Relaxed structures: Fm-3m YH2(110) on F-43m BeSe(110)

2 cells of YH2(110) on 2 of BeSe(110), with [1-12] along [1-1-2]; the film is strained by −0.7% and −0.7% in the plane and +0.4% along its normal. The learned potential PET-MAD placed the film on the substrate, for up to three pairs of terminations. DFT then relaxed up to 6 Å on each side of the interface, with the rest of the substrate held and the rest of the film rigid, and the same atoms of each slab alone.

The interface (20 Be, 28 H, 20 Se and 14 Y atoms), relaxed in r2SCAN+rVV10:
82
Lattice="3.6455 5.1555 0 -3.6455 5.1555 0 0 0 43.2" pbc="T T F"
Se 0.002 1.208 6.76
Se 0.002 6.363 6.76
Be -1.821 7.365 7.308
Be 1.825 7.365 7.308
Be 0.003 0.011 8.638
Be 0.003 5.167 8.638
Se -1.821 3.871 8.7
Se 1.824 3.871 8.7
Se 0.001 1.28 10.507
Se 0.001 6.436 10.507
Be -1.821 7.729 10.529
Be 1.824 7.729 10.529
Be 0 0 12.329
Se -1.823 3.867 12.329
Se 1.823 3.867 12.329
Be 0 5.155 12.329
Se 0 1.289 14.151
Be -1.823 2.578 14.151
Be 1.823 2.578 14.151
Se 0 6.444 14.151
Be 0 0 15.974
Se -1.823 3.867 15.974
Se 1.823 3.867 15.974
Be 0 5.155 15.974
Se 0 1.289 17.797
Be -1.823 2.578 17.797
Be 1.823 2.578 17.797
Se 0 6.444 17.797
Be -0.001 0.004 19.617
Se -1.824 3.874 19.6
Se 1.821 3.874 19.6
Be -0.001 5.159 19.617
Se -0.003 1.294 21.449
Be -1.825 2.592 21.404
Be 1.82 2.592 21.405
Se -0.003 6.449 21.449
Se -1.827 3.829 23.248
Se 1.819 3.829 23.248
Be -0.004 5.069 23.224
Be -0.004 10.225 23.224
H -0.005 0.646 24.514
H -0.005 5.801 24.514
Y -1.828 6.9 25.334
Y 1.817 6.9 25.334
H -0.005 2.856 25.48
H -0.005 8.012 25.48
H -1.829 5.41 26.963
H 1.817 5.41 26.962
H -1.829 2.892 27.137
H 1.817 2.892 27.137
Y -0.006 4.13 27.234
Y -0.006 9.286 27.234
H -0.007 0.287 29.003
H -0.007 2.859 28.984
H -0.007 5.443 29.003
Y -1.83 6.71 28.962
Y 1.816 6.71 28.962
H -0.007 8.015 28.984
H -1.83 2.845 30.809
H 1.816 2.845 30.809
Y -0.007 4.14 30.809
H -1.83 5.434 30.809
H 1.816 5.434 30.809
Y -0.007 9.295 30.809
H -0.008 2.875 32.648
Y -1.829 6.717 32.635
Y 1.817 6.717 32.635
H -0.008 8.03 32.648
H -0.007 0.251 32.651
H -0.007 5.406 32.651
H -1.826 2.86 34.487
H 1.82 2.86 34.487
Y -0.003 4.139 34.538
H -1.828 5.42 34.483
H 1.817 5.42 34.483
Y -0.003 9.295 34.538
Y -1.819 6.715 36.153
Y 1.826 6.715 36.153
H 0.004 0.328 36.467
H 0.001 2.797 36.467
H 0.004 5.483 36.467
H 0 7.953 36.467

The strained slab of Fm-3m YH2(110) alone (28 H and 14 Y atoms), relaxed in r2SCAN+rVV10:
42
Lattice="3.6455 5.1555 0 -3.6455 5.1555 0 0 0 25.6" pbc="T T F"
H -0.008 0.34 7.192
H -0.007 2.848 7.19
H -0.008 5.495 7.191
H -0.008 8.004 7.191
Y -1.83 6.749 7.461
Y 1.815 6.75 7.461
H -1.833 2.907 9.12
H 1.813 2.907 9.12
Y -0.01 4.173 9.089
H -1.833 5.439 9.122
H 1.813 5.439 9.121
Y -0.01 9.328 9.089
H -0.012 0.282 10.966
H -0.012 2.908 10.966
H -0.012 5.438 10.966
Y -1.835 6.75 10.973
Y 1.81 6.75 10.973
H -0.012 8.063 10.966
H -1.837 2.878 12.803
H 1.809 2.878 12.803
Y -0.014 4.173 12.803
H -1.837 5.467 12.803
H 1.809 5.467 12.803
Y -0.014 9.328 12.803
H -0.014 0.284 14.645
H -0.015 2.908 14.642
H -0.014 5.439 14.645
Y -1.835 6.75 14.629
Y 1.81 6.75 14.629
H -0.015 8.063 14.642
H -1.833 2.893 16.481
H 1.813 2.893 16.481
Y -0.01 4.172 16.532
H -1.835 5.453 16.478
H 1.81 5.453 16.478
Y -0.01 9.328 16.532
Y -1.826 6.748 18.147
Y 1.819 6.748 18.147
H -0.003 0.361 18.461
H -0.006 2.83 18.461
H -0.003 5.516 18.461
H -0.006 7.986 18.461
